Relaxed structures from a DFT study of an N vacancy near the interface of Si2N2O on Si(001)

They can include metastable forms and reference structures, such as a clean host or a free molecule. Learned potentials proposed many of the starting structures, and made any amorphous part.

A periodic cell (H8N49O25Si161, net moment 1 μB), relaxed in r2SCAN:
243
Lattice="11.5491 0 0 0 11.5491 0 -0.0578 0.2343 28.0609" pbc="T T T"
O 7.345 7.544 0.11
N 11.281 0.222 0.176
Si 6.507 0.01 0.701
Si 1.396 0.211 0.769
Si 9.51 3.968 0.808
Si 1.35 7.726 0.912
Si 5.891 7.727 0.894
Si 9.663 0.128 1.021
Si 10.478 7.838 1.002
Si 4.986 3.9 1.058
Si 2.497 4.103 1.072
Si 1.904 9.766 2.028
Si 5.771 1.911 2.1
Si 9.635 5.926 2.125
Si 5.959 9.724 2.127
Si 1.875 2.074 2.168
Si 5.659 5.834 2.246
Si 9.559 2.098 2.267
Si 9.752 9.699 2.271
Si 1.911 5.95 2.365
Si 3.899 9.766 3.385
Si 3.838 1.904 3.5
Si 7.682 5.884 3.495
Si 7.626 2.047 3.57
Si 11.525 2.082 3.574
Si 11.492 5.806 3.619
Si 7.788 9.659 3.589
Si 0.107 9.763 3.612
Si 3.83 5.958 3.691
Si 3.844 0.042 4.901
Si 0.028 0.14 4.941
Si 7.71 0.087 4.901
Si 3.847 3.897 4.859
Si 7.69 3.973 4.902
Si 0.006 7.792 4.934
Si 3.876 7.913 4.932
Si 11.528 3.93 4.997
Si 7.703 7.758 4.952
Si 5.757 3.95 6.247
Si 1.942 0.09 6.296
Si 5.779 0.078 6.259
Si 9.627 0.098 6.28
Si 1.95 3.913 6.267
Si 9.587 3.931 6.302
Si 1.94 7.808 6.288
Si 5.779 7.823 6.316
Si 9.632 7.784 6.311
Si 1.939 2.015 7.649
Si 5.774 2.025 7.608
Si 1.951 5.842 7.611
Si 5.749 5.853 7.634
Si 9.607 2.012 7.655
Si 9.618 5.843 7.661
Si 1.915 9.723 7.661
Si 5.779 9.745 7.669
Si 9.614 9.727 7.656
Si -0.002 2.014 8.994
Si 3.862 2.036 8.995
Si 7.678 2.014 9.004
Si 0.024 5.813 8.98
Si 3.836 5.827 9.012
Si 7.676 5.833 9.006
Si -0.003 9.714 9.021
Si 3.846 9.734 9.024
Si 7.691 9.742 9.036
Si 0.015 7.737 10.316
Si 3.839 7.766 10.328
Si 7.671 7.772 10.335
Si -0.001 0.109 10.368
Si 3.85 0.139 10.37
Si 7.678 0.127 10.404
Si 0.008 3.911 10.397
Si 3.829 3.915 10.418
Si 7.68 3.909 10.406
Si 9.627 7.731 11.632
Si 9.628 0.111 11.728
Si 1.926 0.173 11.725
Si 5.742 7.729 11.691
Si 1.928 7.766 11.687
Si 5.745 0.133 11.768
Si 1.905 3.905 11.812
Si 5.75 3.885 11.784
Si 9.626 3.896 11.76
Si 1.914 9.746 12.95
Si 9.634 9.655 12.945
Si 5.708 9.675 12.978
Si 5.761 5.819 13.107
Si 1.93 5.877 13.108
Si 9.586 5.861 13.056
Si 5.732 2.013 13.25
Si 9.667 1.985 13.178
Si 1.897 2.002 13.261
Si 7.676 9.536 14.204
Si 3.782 9.692 14.334
Si 0.009 9.819 14.279
Si 11.504 5.988 14.39
Si 7.742 1.938 14.527
Si 3.859 5.801 14.501
Si 7.688 5.774 14.468
Si -0.024 2.037 14.695
Si 3.797 1.983 14.704
Si 7.663 11.364 15.587
Si 7.601 7.741 15.735
Si 3.78 7.798 15.718
Si -0.015 7.992 15.67
Si 7.824 3.885 15.904
Si 0.003 4.183 15.851
Si 3.8 11.438 15.905
Si 11.442 11.487 15.939
Si 3.804 4 16.076
Si 9.561 8.215 16.907
Si 5.848 10.674 16.877
Si 1.86 7.856 17.084
Si 5.648 8.16 17.064
Si 5.887 3.664 17.207
Si 9.367 11.112 17.158
Si 9.739 4.414 17.324
Si 1.8 4.631 17.325
Si 1.828 11.089 17.251
O 9.285 1.004 17.998
N 1.697 6.291 18.041
N 1.912 9.435 17.997
N 9.102 9.587 18.058
N 6.068 2.18 18.253
H 10.082 3.352 18.297
O 5.301 7.254 18.444
O 1.496 3.496 18.506
Si 9.769 6.576 18.463
N 1.925 0.64 18.612
N 6.282 4.68 18.624
Si 6.145 0.479 18.697
N 8.262 7.15 19.105
Si 1.72 2.184 19.414
Si 5.485 5.961 19.427
Si 8.83 1.45 19.471
Si 6.62 3.248 19.49
Si 8.299 8.847 19.475
N 4.849 11.192 19.584
Si 3.313 0.327 19.704
Si 1.12 6.545 19.684
N 11.025 7.038 19.653
Si 1.667 9.445 19.697
N 7.482 0.465 19.863
H 7.911 6.668 19.927
N 3.357 2.031 19.987
N 8.223 3.008 19.957
N 4.1 5.111 20.039
O 6.813 9.37 19.958
O 0.095 9.653 20.065
N 2.109 7.897 20.356
O 10.092 1.155 20.45
N 2.538 10.62 20.631
Si 4.107 3.388 20.679
Si 10.848 8.392 20.726
Si 5.491 9.998 20.739
O 5.702 3.096 20.843
N 1.341 5.299 20.796
O 6.259 6.459 20.834
N 0.788 2.465 20.946
N 9.234 8.805 20.942
Si 2.993 5.444 21.282
N 4.721 8.578 21.453
Si 7.457 0.329 21.574
Si 10.809 2.069 21.575
Si 8.396 3.266 21.665
O 10.011 3.493 21.79
Si 1.318 3.885 21.774
Si 3.068 8.116 21.819
N 3.04 3.831 21.918
N 5.984 11.137 21.975
H 7.663 4.442 22.114
Si 5.912 7.438 22.107
O -0.041 8.151 22.2
Si 2.415 10.77 22.3
N 8.664 10.977 22.357
N 7.989 1.774 22.476
N 3.052 6.567 22.543
Si 8.678 9.289 22.478
N 7.182 8.441 22.757
O 1.052 11.453 22.813
O 3.577 11.711 22.838
N 2.551 9.242 22.997
Si 5.132 0.328 23.231
N 10.687 1.422 23.214
N 5.136 2.055 23.335
H 6.004 2.567 23.269
Si 9.062 0.727 23.413
N 0.782 4.173 23.419
N 5.401 6.366 23.474
H 6.858 8.678 23.695
Si 0.713 1.09 23.842
Si 11.087 8.049 23.759
O 7.952 6.032 23.91
N 9.73 9.125 23.915
Si 3.8 5.99 24.006
N 10.536 6.471 23.988
N 2.157 2.045 24.214
Si 3.868 2.645 24.269
Si 11.288 5.035 24.393
N 3.47 4.327 24.49
Si 6.528 5.983 24.655
Si 2.157 9.321 24.656
Si 1.83 3.838 24.804
N 5.508 11.368 24.805
Si 9.207 5.941 24.881
N 0.872 8.148 24.86
H 1.651 10.637 24.903
N 8.504 11.607 24.929
N 9.867 4.357 25.085
H 5.626 10.399 25.055
O 6.517 4.521 25.342
Si 9.189 10.06 25.265
N 3.264 6.824 25.408
O 0.571 0.736 25.48
N 0.898 5.336 25.751
O 6.438 7.176 25.768
O 3.379 9.341 25.78
N 3.984 1.888 25.866
Si 1.565 6.916 25.858
Si 5.38 0.95 26.093
Si 2.304 1.597 26.142
O 8.066 9.229 26.1
N 6.795 1.993 26.196
O 10.43 10.505 26.227
N 9.768 1.778 26.348
N 1.448 3.059 26.314
O 8.911 6.718 26.274
Si 8.209 1.029 26.398
Si 9.761 3.476 26.538
Si 10.904 0.488 26.578
Si 7.696 7.75 26.624
Si 6.804 3.65 26.715
Si 3.537 7.981 26.68
Si 0.914 4.293 27.346
O 2.222 0.59 27.423
N 8.345 3.925 27.445
N 1.979 7.604 27.388
O 5.428 11.633 27.473
O 5.554 4.135 27.601
H 10.003 8.222 27.654
N 10.83 4.069 27.762
O 4.705 8.08 27.751
N 8.116 0.327 28.017

A periodic cell (H8N49O25Si161, charge -1), relaxed in r2SCAN:
243
Lattice="11.5491 0 0 0 11.5491 0 -0.0578 0.2343 28.0609" pbc="T T T"
O 7.349 7.557 0.102
N 11.294 0.216 0.185
Si 6.514 11.553 0.691
Si 1.379 0.199 0.849
Si 9.516 3.96 0.784
Si 2.579 3.839 0.893
Si 1.378 7.683 0.935
Si 5.899 7.701 0.891
Si 9.679 0.116 0.999
Si 10.496 7.817 1.005
Si 5.02 3.874 1.114
Si 1.891 9.729 2.049
Si 5.782 1.871 2.123
Si 9.657 5.906 2.133
Si 5.954 9.709 2.116
Si 1.853 2.042 2.252
Si 9.561 2.086 2.261
Si 1.938 5.814 2.267
Si 5.708 5.82 2.257
Si 9.76 9.686 2.26
Si 3.894 9.748 3.391
Si 3.84 1.876 3.515
Si 7.712 5.885 3.515
Si 7.638 2.032 3.579
Si 11.501 2.092 3.619
Si -0.001 5.789 3.587
Si 3.822 5.928 3.64
Si 7.791 9.645 3.577
Si 0.101 9.744 3.625
Si 3.854 3.884 4.842
Si 0.021 0.127 4.948
Si 7.717 0.07 4.902
Si 7.696 3.965 4.907
Si 0.007 7.763 4.923
Si 3.873 7.871 4.903
Si 3.853 11.569 4.914
Si 11.521 3.949 5.013
Si 7.715 7.756 4.961
Si 5.755 3.944 6.242
Si 1.943 0.078 6.296
Si 5.786 0.06 6.266
Si 9.627 0.086 6.29
Si 1.958 3.904 6.257
Si 9.585 3.937 6.315
Si 1.943 7.795 6.274
Si 5.773 7.81 6.302
Si 9.642 7.78 6.318
Si 1.943 2.009 7.645
Si 5.778 2.018 7.605
Si 1.955 5.832 7.607
Si 5.748 5.846 7.634
Si 9.607 2.009 7.657
Si 9.612 5.845 7.676
Si 1.914 9.708 7.656
Si 5.782 9.728 7.672
Si 9.617 9.718 7.671
Si 0.002 2.011 8.992
Si 3.864 2.03 8.992
Si 7.677 2.013 9.004
Si 0.028 5.808 8.978
Si 3.836 5.824 9.012
Si 7.671 5.834 9.015
Si 0.002 9.707 9.026
Si 3.845 9.728 9.021
Si 7.69 9.734 9.043
Si 0.016 7.73 10.318
Si 3.837 7.763 10.328
Si 7.669 7.77 10.343
Si 0 0.107 10.366
Si 3.849 0.137 10.369
Si 7.675 0.127 10.403
Si 0.008 3.907 10.396
Si 3.83 3.911 10.416
Si 7.677 3.906 10.408
Si 9.627 7.73 11.634
Si 9.626 0.112 11.725
Si 1.926 0.173 11.727
Si 5.739 7.732 11.694
Si 1.928 7.766 11.69
Si 5.742 0.134 11.771
Si 1.905 3.904 11.815
Si 5.748 3.886 11.789
Si 9.624 3.897 11.762
Si 9.632 9.658 12.943
Si 1.911 9.747 12.954
Si 5.704 9.678 12.98
Si 5.76 5.823 13.109
Si 1.929 5.879 13.112
Si 9.584 5.862 13.059
Si 9.665 1.985 13.179
Si 1.897 2.003 13.265
Si 5.729 2.015 13.255
Si 7.673 9.539 14.201
Si 3.779 9.7 14.336
Si 0.004 9.828 14.28
Si 11.5 5.995 14.391
Si 7.741 1.94 14.529
Si 3.86 5.809 14.502
Si 7.686 5.776 14.471
Si -0.027 2.043 14.695
Si 3.795 1.988 14.709
Si 7.659 11.364 15.587
Si 7.6 7.749 15.734
Si 3.777 7.806 15.72
Si -0.022 8.001 15.669
Si 7.822 3.887 15.908
Si 0.001 4.194 15.852
Si 3.796 11.441 15.91
Si 11.437 11.494 15.944
Si 3.806 4.011 16.077
Si 9.555 8.222 16.914
Si 5.845 10.688 16.889
Si 1.853 7.868 17.084
Si 5.649 8.172 17.065
Si 5.887 3.671 17.219
Si 9.358 11.118 17.165
Si 9.738 4.42 17.328
Si 1.8 4.646 17.325
Si 1.823 11.1 17.261
O 9.261 1.012 17.987
N 1.682 6.306 18.027
N 1.903 9.443 17.989
N 9.097 9.591 18.058
N 6.062 2.19 18.253
H 10.084 3.351 18.29
O 5.312 7.265 18.436
O 1.506 3.497 18.479
Si 9.764 6.584 18.472
N 1.921 0.649 18.609
N 6.293 4.693 18.618
Si 6.139 0.489 18.718
N 8.255 7.157 19.099
Si 1.719 2.199 19.417
Si 5.488 5.971 19.428
Si 8.826 1.456 19.474
Si 6.62 3.259 19.495
Si 8.294 8.852 19.488
N 11.014 7.053 19.648
N 4.844 11.195 19.59
Si 3.307 0.332 19.715
Si 1.107 6.557 19.682
Si 1.656 9.449 19.697
N 7.478 0.472 19.867
N 8.22 3.015 19.949
H 7.901 6.675 19.921
O 6.806 9.377 19.94
N 3.362 2.038 19.971
N 4.094 5.129 19.998
O 0.079 9.654 20.044
N 2.102 7.902 20.345
O 10.102 1.16 20.424
N 2.525 10.619 20.62
Si 4.101 3.402 20.669
Si 10.84 8.403 20.737
Si 5.492 9.995 20.75
O 5.696 3.116 20.838
N 1.322 5.306 20.768
O 6.26 6.459 20.835
N 0.781 2.488 20.91
N 9.222 8.8 20.952
Si 2.978 5.461 21.241
N 4.721 8.568 21.441
Si 7.462 0.335 21.587
Si 10.82 2.068 21.566
Si 8.405 3.268 21.667
O 10.016 3.496 21.757
Si 1.308 3.896 21.776
Si 3.068 8.108 21.822
N 3.028 3.867 21.867
N 5.995 11.13 21.978
H 7.672 4.447 22.107
Si 5.898 7.425 22.125
O -0.042 8.18 22.204
Si 2.4 10.754 22.298
N 8.672 10.979 22.349
N 8.005 1.776 22.471
N 3.042 6.558 22.523
Si 8.671 9.295 22.496
N 7.168 8.444 22.763
O 1.028 11.386 22.813
O 3.588 11.683 22.79
N 2.572 9.23 22.994
Si 5.123 0.312 23.233
N 10.716 1.422 23.178
Si 9.106 0.733 23.402
N 5.113 2.029 23.353
H 5.98 2.543 23.42
N 0.74 4.257 23.397
N 5.364 6.351 23.479
H 6.821 8.722 23.682
Si 11.086 8.079 23.773
Si 0.756 1.054 23.857
N 2.124 2.104 23.887
O 7.913 6.023 23.911
N 9.727 9.151 23.927
Si 3.75 5.933 24.004
N 10.503 6.509 23.975
Si 3.793 2.558 24.277
N 3.422 4.275 24.444
Si 11.292 5.098 24.432
Si 1.802 3.641 24.645
Si 6.491 5.975 24.663
Si 2.198 9.347 24.66
N 5.48 11.362 24.816
Si 9.184 5.952 24.865
N 0.877 8.204 24.862
H 1.797 10.694 24.936
N 8.525 11.623 24.918
N 9.852 4.372 25.072
H 5.412 10.398 25.112
Si 9.183 10.074 25.287
O 0.469 0.638 25.393
O 6.481 4.522 25.364
N 3.222 6.773 25.416
O 3.46 9.284 25.747
N 0.732 5.473 25.834
O 6.402 7.174 25.772
N 4.015 1.96 25.906
Si 1.522 6.955 25.879
Si 5.384 0.975 26.08
O 8.021 9.238 26.072
N 6.818 1.99 26.187
N 1.468 3.082 26.249
O 8.882 6.731 26.259
O 10.354 10.496 26.332
Si 8.232 1.031 26.394
N 9.775 1.783 26.383
Si 9.754 3.48 26.522
Si 10.943 0.486 26.56
Si 7.67 7.76 26.605
Si 6.8 3.643 26.723
Si 3.548 7.934 26.668
Si 2.778 2.234 27.104
Si 0.88 4.351 27.25
N 8.337 3.93 27.446
N 1.984 7.652 27.391
O 5.422 11.668 27.476
O 2.285 0.716 27.604
O 5.574 4.107 27.65
N 10.816 4.062 27.75
H 10.013 8.185 27.66
O 4.697 8.015 27.771
N 8.115 0.319 28.021

A periodic cell (H8N49O25Si161, net moment 1 μB), relaxed in r2SCAN:
243
Lattice="11.5491 0 0 0 11.5491 0 -0.0578 0.2343 28.0609" pbc="T T T"
O 7.346 7.553 0.107
N 11.295 0.214 0.184
Si 6.507 0.005 0.682
Si 9.525 3.955 0.791
Si 1.363 0.194 0.868
Si 1.365 7.705 0.913
Si 5.893 7.713 0.885
Si 9.673 0.116 0.997
Si 2.511 3.976 1.003
Si 10.482 7.822 0.999
Si 4.996 3.878 1.073
Si 5.761 1.884 2.116
Si 9.642 5.91 2.125
Si 1.888 9.732 2.066
Si 5.953 9.715 2.118
Si 1.84 2.057 2.248
Si 5.672 5.824 2.247
Si 9.553 2.083 2.262
Si 1.918 5.883 2.321
Si 9.753 9.689 2.259
Si 3.894 9.754 3.397
Si 3.829 1.883 3.522
Si 7.691 5.874 3.504
Si 7.624 2.038 3.574
Si 11.489 2.087 3.622
Si 11.508 5.787 3.607
Si 7.786 9.648 3.579
Si 0.089 9.744 3.63
Si 3.822 5.937 3.667
Si 7.706 0.074 4.898
Si 3.847 3.888 4.857
Si 7.688 3.964 4.906
Si 0 7.77 4.932
Si 3.868 7.887 4.92
Si 3.84 11.574 4.917
Si 0.015 0.126 4.954
Si 11.513 3.94 5.021
Si 7.702 7.752 4.95
Si 5.753 3.945 6.248
Si 1.933 0.08 6.303
Si 5.779 0.066 6.264
Si 9.616 0.09 6.288
Si 1.949 3.905 6.267
Si 9.575 3.934 6.318
Si 1.935 7.797 6.285
Si 5.772 7.81 6.308
Si 9.628 7.772 6.315
Si 5.771 2.019 7.61
Si 1.951 5.833 7.614
Si 5.744 5.846 7.639
Si 1.936 2.009 7.652
Si 9.599 2.007 7.661
Si 9.607 5.841 7.678
Si 1.907 9.71 7.664
Si 5.776 9.732 7.671
Si 9.608 9.717 7.664
Si -0.006 2.011 8.996
Si 3.859 2.031 8.996
Si 7.671 2.012 9.008
Si 0.022 5.807 8.982
Si 3.833 5.824 9.016
Si 7.667 5.832 9.018
Si -0.008 9.708 9.025
Si 3.842 9.728 9.024
Si 7.684 9.734 9.041
Si 0.011 7.731 10.317
Si 3.834 7.763 10.33
Si 7.665 7.771 10.343
Si -0.006 0.106 10.367
Si 3.846 0.136 10.37
Si 7.672 0.125 10.404
Si 0.004 3.907 10.399
Si 3.827 3.911 10.419
Si 7.673 3.906 10.411
Si 9.623 7.73 11.634
Si 9.623 0.111 11.727
Si 1.922 0.172 11.726
Si 5.736 7.731 11.696
Si 1.924 7.766 11.69
Si 5.739 0.133 11.772
Si 1.902 3.904 11.816
Si 5.745 3.885 11.791
Si 9.621 3.897 11.764
Si 9.631 9.658 12.944
Si 1.91 9.747 12.952
Si 5.703 9.678 12.981
Si 5.758 5.822 13.11
Si 1.926 5.879 13.112
Si 9.582 5.863 13.059
Si 9.663 1.985 13.179
Si 1.895 2.002 13.264
Si 5.729 2.014 13.256
Si 7.673 9.539 14.2
Si 3.778 9.699 14.334
Si 0.003 9.827 14.279
Si 11.498 5.995 14.39
Si 7.74 1.939 14.528
Si 3.858 5.808 14.501
Si 7.685 5.776 14.471
Si -0.028 2.042 14.694
Si 3.794 1.987 14.707
Si 7.661 11.364 15.586
Si 7.601 7.748 15.733
Si 3.778 7.806 15.718
Si -0.02 8 15.668
Si 0.001 4.192 15.85
Si 7.824 3.887 15.906
Si 3.796 11.441 15.908
Si 11.438 11.493 15.942
Si 3.807 4.009 16.075
Si 9.557 8.221 16.91
Si 5.846 10.686 16.884
Si 1.855 7.867 17.083
Si 5.65 8.173 17.062
Si 5.889 3.671 17.215
Si 9.361 11.117 17.162
Si 9.739 4.418 17.326
Si 1.801 4.644 17.322
Si 1.824 11.098 17.259
O 9.269 1.012 17.986
N 1.687 6.304 18.027
N 1.904 9.442 17.99
N 9.101 9.591 18.056
N 6.066 2.19 18.252
H 10.086 3.349 18.288
O 5.314 7.267 18.434
O 1.505 3.498 18.48
Si 9.768 6.582 18.467
N 1.923 0.648 18.608
N 6.294 4.692 18.616
Si 6.144 0.489 18.711
N 8.259 7.154 19.097
Si 1.72 2.198 19.413
Si 5.491 5.973 19.422
Si 8.831 1.457 19.471
Si 6.624 3.26 19.493
Si 8.298 8.85 19.482
N 11.019 7.051 19.645
N 4.848 11.197 19.585
Si 3.311 0.334 19.709
Si 1.112 6.556 19.679
Si 1.661 9.45 19.697
N 7.484 0.472 19.863
H 7.909 6.671 19.919
O 6.81 9.374 19.937
N 3.363 2.039 19.969
N 8.224 3.015 19.95
N 4.097 5.13 19.998
O 0.086 9.654 20.056
N 2.107 7.902 20.346
O 10.103 1.161 20.428
N 2.533 10.622 20.621
Si 4.105 3.405 20.661
Si 10.844 8.398 20.734
Si 5.495 9.995 20.739
O 5.699 3.115 20.838
N 1.329 5.307 20.771
O 6.263 6.46 20.832
N 0.785 2.486 20.913
N 9.226 8.799 20.948
Si 2.985 5.462 21.243
N 4.723 8.572 21.443
Si 7.467 0.333 21.58
Si 10.822 2.071 21.565
Si 8.407 3.269 21.665
O 10.019 3.498 21.764
Si 1.316 3.894 21.77
Si 3.071 8.111 21.819
N 3.037 3.866 21.872
N 5.998 11.129 21.97
H 7.673 4.445 22.111
Si 5.905 7.43 22.116
O -0.044 8.161 22.203
Si 2.404 10.757 22.296
N 8.674 10.978 22.352
N 8.006 1.775 22.471
N 3.049 6.56 22.526
Si 8.676 9.293 22.49
N 7.173 8.447 22.76
O 1.038 11.399 22.817
O 3.589 11.68 22.814
N 2.565 9.232 22.993
Si 5.133 0.306 23.225
N 10.717 1.426 23.183
Si 9.107 0.733 23.398
N 5.126 2.023 23.353
H 5.989 2.548 23.373
N 0.75 4.255 23.399
N 5.378 6.353 23.475
H 6.816 8.739 23.671
Si 11.09 8.071 23.77
Si 0.757 1.065 23.855
N 2.127 2.119 23.902
O 7.931 6.032 23.915
N 9.733 9.144 23.926
Si 3.767 5.941 23.997
N 10.516 6.502 23.999
Si 3.796 2.569 24.241
Si 11.295 5.084 24.43
N 3.442 4.281 24.453
Si 1.818 3.671 24.655
Si 6.505 5.981 24.657
Si 2.186 9.342 24.654
N 5.499 11.352 24.806
Si 9.192 5.949 24.879
N 0.881 8.182 24.862
H 1.749 10.675 24.942
N 8.535 11.62 24.921
N 9.861 4.367 25.085
H 5.42 10.388 25.102
Si 9.191 10.067 25.282
O 0.484 0.662 25.404
O 6.504 4.525 25.358
N 3.239 6.775 25.416
O 3.446 9.296 25.747
N 0.783 5.426 25.828
O 6.408 7.173 25.775
N 4.024 1.939 25.884
Si 1.54 6.938 25.869
Si 5.407 0.963 26.062
O 8.036 9.234 26.082
N 6.825 1.991 26.183
N 1.499 3.068 26.272
O 8.885 6.72 26.276
O 10.37 10.491 26.324
Si 8.237 1.026 26.39
N 9.779 1.779 26.393
Si 9.762 3.474 26.53
Si 10.944 0.481 26.555
Si 7.675 7.757 26.609
Si 6.813 3.645 26.712
Si 3.552 7.944 26.66
Si 2.752 2.12 27.002
Si 0.898 4.333 27.265
N 1.988 7.636 27.389
N 8.347 3.927 27.452
O 5.418 11.668 27.465
O 2.297 0.67 27.621
O 5.571 4.107 27.625
H 10.009 8.191 27.652
N 10.838 4.053 27.76
O 4.697 8.038 27.764
N 8.11 0.32 28.021

A periodic cell (H8N49O25Si161, charge +1), relaxed in r2SCAN:
243
Lattice="11.5491 0 0 0 11.5491 0 -0.0578 0.2343 28.0609" pbc="T T T"
O 7.352 7.565 0.089
N 11.306 0.225 0.184
Si 4.397 3.142 0.517
Si 6.521 11.487 0.638
Si 9.513 3.957 0.784
Si 5.897 7.692 0.839
Si 1.372 0.243 0.865
Si 1.349 7.764 0.884
Si 9.683 0.124 0.986
Si 10.473 7.847 0.984
Si 2.326 4.164 1.136
Si 5.658 1.809 2.073
Si 9.658 5.926 2.11
Si 5.935 9.681 2.136
Si 1.874 9.777 2.064
Si 9.526 2.092 2.249
Si 1.78 2.113 2.262
Si 9.751 9.704 2.255
Si 1.887 6.038 2.4
Si 5.717 5.962 2.372
Si 3.873 9.755 3.394
Si 3.776 1.881 3.53
Si 7.566 2.077 3.513
Si 7.738 5.901 3.528
Si 11.44 2.095 3.64
Si 11.475 5.828 3.65
Si 7.783 9.663 3.569
Si 0.078 9.758 3.634
Si 3.821 5.921 3.684
Si 7.67 0.111 4.869
Si 3.84 3.872 4.876
Si 7.67 3.97 4.908
Si 3.882 7.909 4.934
Si 3.813 11.571 4.926
Si -0.008 0.134 4.963
Si 11.495 3.952 5.028
Si 7.709 7.796 4.982
Si 11.531 7.803 4.96
Si 1.911 0.08 6.311
Si 5.76 0.078 6.258
Si 9.584 0.108 6.278
Si 1.933 3.907 6.272
Si 9.559 3.94 6.324
Si 5.746 3.954 6.257
Si 1.931 7.796 6.289
Si 5.775 7.821 6.323
Si 9.626 7.792 6.351
Si 5.763 2.024 7.616
Si 1.942 5.834 7.619
Si 1.927 2.011 7.657
Si 9.584 2.015 7.665
Si 9.593 5.847 7.689
Si 5.739 5.853 7.65
Si 1.904 9.713 7.672
Si 9.582 9.746 7.676
Si 5.767 9.751 7.679
Si -0.017 2.013 8.997
Si 3.85 2.035 8.999
Si 7.662 2.017 9.015
Si 0.014 5.805 8.984
Si 3.825 5.827 9.021
Si 7.659 5.837 9.031
Si -0.019 9.711 9.024
Si 3.834 9.735 9.031
Si 7.671 9.745 9.056
Si -0.001 7.733 10.314
Si 3.828 7.766 10.332
Si -0.012 0.109 10.367
Si 3.841 0.142 10.376
Si 7.662 0.134 10.416
Si -0.003 3.907 10.402
Si 3.821 3.914 10.423
Si 7.665 3.909 10.419
Si 7.654 7.777 10.351
Si 9.617 7.729 11.636
Si 9.619 0.111 11.73
Si 1.916 0.173 11.728
Si 5.728 7.732 11.702
Si 1.915 7.767 11.686
Si 5.731 0.136 11.781
Si 1.895 3.903 11.817
Si 5.737 3.885 11.797
Si 9.616 3.895 11.767
Si 1.904 9.746 12.949
Si 9.628 9.656 12.944
Si 5.695 9.678 12.986
Si 5.751 5.822 13.114
Si 1.92 5.879 13.108
Si 9.577 5.862 13.059
Si 9.661 1.984 13.181
Si 1.889 2.002 13.264
Si 5.722 2.014 13.262
Si 7.67 9.533 14.199
Si 3.77 9.696 14.336
Si 0.002 9.823 14.279
Si 11.496 5.991 14.39
Si 7.738 1.936 14.528
Si 3.85 5.805 14.501
Si 7.681 5.772 14.47
Si -0.03 2.038 14.696
Si 3.787 1.984 14.71
Si 7.66 11.36 15.582
Si 7.599 7.743 15.732
Si 3.771 7.802 15.718
Si -0.018 7.995 15.668
Si 0.001 4.188 15.848
Si 7.824 3.883 15.902
Si 3.79 11.437 15.909
Si 11.439 11.488 15.94
Si 3.801 4.005 16.074
Si 9.559 8.213 16.907
Si 5.844 10.681 16.875
Si 1.853 7.86 17.092
Si 5.647 8.168 17.057
Si 5.886 3.667 17.207
Si 9.364 11.11 17.158
Si 9.739 4.412 17.323
Si 1.799 4.638 17.327
Si 1.821 11.091 17.265
O 9.281 1.008 17.975
N 1.688 6.295 18.031
N 1.902 9.435 17.996
N 9.104 9.583 18.048
N 6.069 2.186 18.24
H 10.091 3.34 18.278
O 5.309 7.262 18.428
O 1.502 3.49 18.481
Si 9.771 6.572 18.463
N 1.918 0.641 18.613
N 6.294 4.69 18.604
Si 6.145 0.485 18.698
N 8.261 7.145 19.089
Si 1.722 2.192 19.418
Si 5.488 5.966 19.415
Si 8.839 1.454 19.458
Si 6.631 3.258 19.479
Si 8.299 8.84 19.473
N 11.021 7.037 19.642
N 4.844 11.186 19.562
Si 3.311 0.327 19.706
Si 1.113 6.54 19.688
Si 1.664 9.442 19.706
N 7.493 0.463 19.843
N 8.231 3.011 19.936
H 7.907 6.662 19.91
O 6.807 9.359 19.919
N 3.367 2.032 19.968
N 4.097 5.121 19.991
O 0.09 9.645 20.065
N 2.107 7.891 20.35
O 10.109 1.161 20.421
N 2.539 10.617 20.63
Si 4.114 3.397 20.655
Si 10.843 8.384 20.729
Si 5.49 9.982 20.714
O 5.709 3.115 20.824
N 1.335 5.291 20.783
O 6.26 6.455 20.824
N 0.797 2.477 20.925
N 9.227 8.792 20.94
Si 2.992 5.453 21.243
N 4.72 8.568 21.441
Si 7.474 0.321 21.559
Si 10.826 2.07 21.561
Si 8.41 3.263 21.652
O 10.021 3.496 21.761
Si 1.335 3.878 21.793
Si 3.068 8.103 21.823
N 3.057 3.858 21.879
N 6.001 11.115 21.932
H 7.672 4.437 22.1
Si 5.905 7.426 22.106
O 11.5 8.129 22.198
Si 2.403 10.752 22.306
N 8.674 10.968 22.348
N 8.008 1.765 22.452
N 3.055 6.551 22.527
Si 8.679 9.283 22.482
N 7.181 8.431 22.754
O 1.047 11.411 22.832
O 3.591 11.656 22.853
N 2.542 9.22 22.996
Si 5.151 0.294 23.186
N 10.715 1.426 23.181
N 5.12 2.011 23.285
H 5.973 2.552 23.273
Si 9.109 0.73 23.383
N 0.781 4.246 23.424
N 5.383 6.355 23.472
H 6.837 8.697 23.677
Si 11.088 8.04 23.762
Si 0.76 1.087 23.857
N 2.111 2.147 23.919
O 7.926 6.014 23.914
N 9.743 9.13 23.919
Si 3.78 5.926 23.99
N 10.514 6.474 24.002
Si 3.791 2.548 24.181
Si 11.288 5.05 24.421
N 3.482 4.269 24.46
Si 1.853 3.701 24.735
Si 6.503 5.992 24.659
Si 2.155 9.32 24.656
N 5.598 11.332 24.743
Si 9.188 5.93 24.874
N 0.876 8.128 24.86
N 8.559 11.618 24.916
H 5.695 10.363 25.002
H 1.657 10.628 24.963
N 9.848 4.347 25.082
Si 9.223 10.069 25.27
O 0.502 0.72 25.42
O 6.489 4.558 25.402
N 3.244 6.75 25.419
O 3.416 9.288 25.749
N 4.059 1.847 25.781
N 0.816 5.349 25.817
O 6.419 7.21 25.754
Si 1.544 6.891 25.862
Si 5.457 0.924 25.996
O 8.069 9.246 26.087
N 6.841 1.991 26.18
O 8.888 6.711 26.271
O 10.406 10.497 26.309
Si 8.248 1.021 26.376
N 9.778 1.779 26.411
N 1.671 3.079 26.394
Si 9.732 3.471 26.528
Si 10.958 0.492 26.553
Si 7.693 7.767 26.588
Si 3.539 7.934 26.645
Si 6.782 3.643 26.731
Si 2.943 2.081 27.039
Si 0.894 4.301 27.306
N 1.981 7.605 27.389
O 5.454 11.627 27.41
N 8.322 3.933 27.465
H 9.995 8.204 27.639
O 2.353 0.678 27.662
N 10.818 4.04 27.746
O 5.523 4.073 27.662
O 4.685 8.027 27.756
N 8.119 0.297 28.013
